Relaxed point defects in LaLuSe3 (Cmcm)

Each is one defect in a periodic cell, named by the atoms that it adds and removes. Nearby atoms may have rearranged, and its site needn't be the most stable one. Unless it was free, the lattice is the bulk crystal's, which may come from another functional.

One Se vacancy (La10Lu10Se29, charge +2), relaxed in r2SCAN:
49
Lattice="0 0 9.9969 -10.1812 -6.5747 0 10.1812 -6.5747 0" pbc="T T T"
Lu 0.007 -13.132 0.004
Lu -6.2 -6.561 0
Lu 6.201 -6.561 0
Se -4.063 -8.383 0.627
Se 4.066 -8.388 0.627
Se -2.016 -1.858 0.591
Se 2.022 -1.865 0.594
Se 0.001 -12.019 2.493
Se -2.028 -5.559 2.479
Se 2.033 -5.557 2.477
Se -6.04 -5.513 2.508
Se 6.043 -5.514 2.508
La 0.001 -3.38 2.466
La -4.033 -3.315 2.52
La 4.042 -3.314 2.52
La -2.136 -9.992 2.642
La 2.137 -9.994 2.643
Se 0.001 -8.408 4.194
Se -2.044 -1.874 4.38
Se 2.048 -1.878 4.38
Se -4.06 -8.452 4.454
Se 4.065 -8.453 4.451
Lu 0.003 -0.079 4.939
Lu -6.07 -6.593 5.01
Lu -2.024 -6.575 5.042
Lu 2.031 -6.575 5.038
Lu 6.074 -6.592 5.009
Se -2.059 -11.334 5.556
Se 2.064 -11.333 5.557
Se -4.048 -4.73 5.622
Se 0.004 -4.717 5.588
Se 4.051 -4.728 5.623
La 0.001 -10.014 7.296
La -4.048 -9.79 7.489
La 4.052 -9.785 7.485
Se -6.105 -7.646 7.51
Se 6.109 -7.644 7.509
La -2.026 -3.21 7.45
La 2.027 -3.211 7.454
Se 0.002 -1.039 7.483
Se -1.885 -7.736 7.563
Se 1.889 -7.735 7.561
Se -1.967 -11.187 9.448
Se 1.974 -11.18 9.446
Se 0.003 -4.806 9.414
Se -4.156 -4.633 9.382
Se 4.161 -4.628 9.382
Lu -2.279 -6.397 9.916
Lu 2.29 -6.397 9.914

One La vacancy (La9Lu10Se30, charge -3), loosely relaxed in r2SCAN:
49
Lattice="0 0 9.9969 -10.1812 -6.5747 0 10.1812 -6.5747 0" pbc="T T T"
Lu -6.112 -6.585 0.008
Lu 6.11 -6.587 0.012
Lu -1.996 -6.544 0.003
Lu 2.003 -6.542 0.002
Lu 0.005 -0.089 0.068
Se 0.004 -8.458 0.576
Se -4.09 -8.433 0.59
Se 4.088 -8.436 0.592
Se -2.077 -1.82 0.551
Se 2.082 -1.823 0.551
Se 0.003 -11.96 2.49
La -2.074 -9.809 2.5
La 2.079 -9.809 2.501
Se -1.973 -5.576 2.495
Se 1.974 -5.57 2.495
Se -6.08 -5.41 2.494
Se 6.079 -5.409 2.495
La -3.854 -3.379 2.5
La 3.857 -3.374 2.499
Se 0.003 -8.459 4.415
Se -4.087 -8.433 4.397
Se 4.088 -8.434 4.396
Se -2.078 -1.821 4.436
Se 2.084 -1.823 4.438
Lu 0.004 -0.094 4.909
Lu -6.111 -6.586 4.981
Lu 6.111 -6.59 4.979
Lu -1.997 -6.538 4.991
Lu 2.002 -6.535 4.991
Se -2.036 -11.302 5.598
Se 2.042 -11.293 5.608
Se -4.044 -4.724 5.62
Se 4.05 -4.717 5.622
Se 0.001 -4.74 5.704
La -4.062 -9.854 7.491
La -0.008 -9.894 7.488
La 4.085 -9.848 7.496
Se -2.031 -7.724 7.494
Se 2.033 -7.733 7.494
Se -6.046 -7.648 7.493
Se 6.056 -7.639 7.494
La -2.023 -3.214 7.497
La 2.02 -3.214 7.498
Se 0 -1.029 7.49
Se 0.001 -4.742 9.289
Se -2.036 -11.305 9.392
Se 2.039 -11.293 9.384
Se -4.039 -4.723 9.38
Se 4.047 -4.717 9.373

One Lu vacancy (La10Lu9Se30, charge -3), relaxed in r2SCAN:
49
Lattice="0 0 9.9969 -10.1812 -6.5747 0 10.1812 -6.5747 0" pbc="T T T"
Lu -6.198 -6.573 -0.001
Lu 6.195 -6.575 0
Se -4.076 -8.39 0.628
Se -0.001 -8.427 0.613
Se 4.073 -8.393 0.625
Se -2.148 -1.926 0.589
Se 2.147 -1.926 0.589
La 0 -3.127 2.3
Se -0.003 -12.1 2.45
La -1.995 -9.982 2.474
La 1.993 -9.983 2.472
Se -6.08 -5.488 2.505
Se 6.076 -5.487 2.505
Se -1.98 -5.429 2.494
Se 1.98 -5.426 2.494
La -4.061 -3.301 2.456
La 4.06 -3.296 2.456
Se -0.002 -8.416 4.343
Se -4.059 -8.427 4.374
Se 4.058 -8.426 4.374
Se -2.053 -1.846 4.369
Se 2.05 -1.847 4.37
Lu -6.095 -6.575 4.997
Lu -2.024 -6.574 4.998
Lu 2.023 -6.575 4.997
Lu 6.095 -6.574 4.998
Lu -0.001 0 4.999
Se -2.052 -11.3 5.625
Se 2.052 -11.303 5.629
Se -4.059 -4.723 5.623
Se 4.058 -4.723 5.621
Se -0.001 -4.733 5.655
La -4.063 -9.852 7.543
La 4.063 -9.85 7.541
Se -6.079 -7.66 7.491
Se -1.981 -7.723 7.5
Se 1.981 -7.723 7.501
Se 6.078 -7.659 7.49
La -1.997 -3.167 7.525
La 1.994 -3.167 7.525
Se -0.001 -1.05 7.548
La -0.001 -10.022 7.695
Se -2.146 -11.227 9.405
Se 2.147 -11.221 9.406
Se -4.075 -4.757 9.373
Se 4.073 -4.755 9.374
Se 0 -4.719 9.385
Lu -2.064 -6.575 9.995
Lu 2.064 -6.575 9.996

One interstitial Se atom (La10Lu10Se31, charge -2), loosely relaxed in r2SCAN:
51
Lattice="0 0 9.9969 -10.1812 -6.5747 0 10.1812 -6.5747 0" pbc="T T T"
Lu -10.013 -6.613 0.176
Lu -6.272 -6.616 0.177
Se 2.035 -2.219 0.243
Se -4.167 -8.399 0.578
Se -0.019 -8.409 0.599
Se 4.096 -8.408 0.603
Se -1.94 -1.822 0.576
Se -0.498 -11.804 2.507
La 2.037 -10.212 2.508
La -2.16 -9.608 2.491
Se -8.142 -6.798 2.497
Se 2.038 -5.512 2.494
Se -1.999 -5.433 2.491
Se 6.075 -5.432 2.493
Se -5.609 -5.225 2.506
La 0.065 -3.327 2.499
La 4.01 -3.326 2.5
La -3.941 -3.033 2.494
Se -4.163 -8.405 4.409
Se -0.019 -8.415 4.389
Se 4.097 -8.416 4.389
Se -1.942 -1.827 4.412
Lu -10.016 -6.617 4.824
Lu -6.271 -6.623 4.822
Se 2.034 -2.216 4.756
Lu 2.04 -6.644 4.992
Lu -2.082 -6.533 5.009
Lu 6.156 -6.529 5.011
Se -2.055 -11.275 5.637
Se 2.04 -11.262 5.594
Se -0.028 -4.797 5.632
Se 4.104 -4.792 5.633
Se -4.053 -4.704 5.636
La -0.05 -9.896 7.495
La 4.126 -9.894 7.493
La -4.115 -9.801 7.493
Se -2.046 -7.695 7.492
Se 2.038 -7.742 7.495
Se 6.122 -7.692 7.493
Se -6.119 -7.582 7.499
La 2.036 -3.339 7.498
La -1.993 -3.228 7.491
Se 0.013 -1.006 7.498
Se -2.049 -11.268 9.371
Se 2.039 -11.258 9.41
Se -0.031 -4.796 9.353
Se 4.104 -4.793 9.354
Se -4.058 -4.696 9.37
Lu 2.038 -6.642 9.995
Lu -2.085 -6.533 9.972
Lu 6.156 -6.529 9.973

One interstitial La atom (La11Lu10Se30, charge +3), relaxed in r2SCAN:
51
Lattice="0 0 9.9969 -10.1812 -6.5747 0 10.1812 -6.5747 0" pbc="T T T"
Se 4.071 -8.568 0.49
Se -4.064 -8.431 0.543
Se -0.001 -8.432 0.54
Se -2.04 -1.857 0.543
Se 2.032 -1.858 0.544
La 4.073 -6.565 2.443
Se -0.056 -12.08 2.465
La 2.004 -10.058 2.468
La -1.942 -9.683 2.474
Se -6.111 -5.604 2.466
Se -1.978 -5.506 2.467
Se 1.623 -5.405 2.477
Se 6.525 -5.406 2.478
La -4.043 -3.489 2.472
La -0.091 -3.108 2.472
La 4.072 -2.991 2.479
Se 4.072 -8.54 4.447
Se -4.06 -8.425 4.389
Se 0.007 -8.424 4.395
Se -2.044 -1.854 4.392
Se 2.025 -1.849 4.392
Lu 0.03 -13.118 4.987
Lu -6.107 -6.565 5.003
Lu -2.07 -6.542 4.991
Lu 1.814 -6.53 5.115
Lu 6.334 -6.534 5.114
Se 4.075 -4.808 5.37
Se 2.045 -11.289 5.559
Se -1.983 -11.236 5.621
Se -4.081 -4.713 5.562
Se -0.053 -4.662 5.622
La 4.073 -9.964 7.468
La -4.047 -9.789 7.459
La 0.027 -9.805 7.463
Se -6.109 -7.698 7.466
Se -2.034 -7.67 7.466
Se 2.141 -7.707 7.47
Se 6.005 -7.706 7.469
La -2.062 -3.226 7.462
La 2.013 -3.217 7.459
Se 0.002 -1.095 7.464
Se -1.976 -11.237 9.314
Se -0.058 -4.657 9.314
Se 2.045 -11.296 9.37
Se -4.08 -4.718 9.371
Se 4.071 -4.817 9.603
Lu 1.792 -6.529 9.822
Lu 6.346 -6.529 9.822
Lu -10.141 -6.553 9.945
Lu -6.106 -6.571 9.93
Lu -2.075 -6.546 9.943

One interstitial Lu atom (La10Lu11Se30, charge +3), loosely relaxed in r2SCAN:
51
Lattice="0 0 9.9969 -10.1812 -6.5747 0 10.1812 -6.5747 0" pbc="T T T"
Se -4.084 -8.434 0.586
Se 0 -8.442 0.587
Se 4.074 -8.439 0.587
Se -2.023 -1.862 0.586
Se 2.039 -1.9 0.57
Se -0.177 -12.016 2.497
La -2.092 -9.746 2.5
La 2.038 -9.645 2.503
Lu -8.142 -6.731 2.495
Se 2.039 -5.552 2.496
Se -2.135 -5.509 2.496
Se 6.208 -5.51 2.495
Se -5.929 -5.439 2.497
La -0.058 -3.486 2.501
La 4.134 -3.483 2.502
La -4.015 -3.172 2.499
Se -4.083 -8.435 4.405
Se -0.002 -8.442 4.406
Se 4.076 -8.441 4.405
Se -2.024 -1.86 4.404
Se 2.037 -1.9 4.421
Lu -2.013 -6.577 5.005
Lu 2.037 -6.578 5.006
Lu 6.089 -6.576 5.004
Lu -5.927 -6.537 5.151
Lu 10.003 -6.539 5.151
Se 2.037 -11.363 5.509
Se -2.072 -11.255 5.624
Se -4.032 -4.682 5.625
Se -0.002 -4.72 5.578
Se 4.077 -4.719 5.577
La -4.067 -9.826 7.494
La -0.004 -9.801 7.494
La 4.081 -9.8 7.495
Se -6.209 -7.775 7.495
Se -2.036 -7.667 7.496
Se 2.038 -7.658 7.495
Se 6.113 -7.666 7.495
La 2.037 -3.455 7.498
La -2.04 -3.252 7.493
Se 0.102 -1.202 7.495
Se -2.073 -11.258 9.369
Se -4.029 -4.681 9.372
Se -0.003 -4.718 9.42
Se 4.077 -4.72 9.422
Se 2.038 -11.362 9.487
Lu -5.927 -6.535 9.838
Lu 10.005 -6.541 9.838
Lu -2.013 -6.578 9.986
Lu 2.036 -6.578 9.984
Lu 6.091 -6.578 9.985
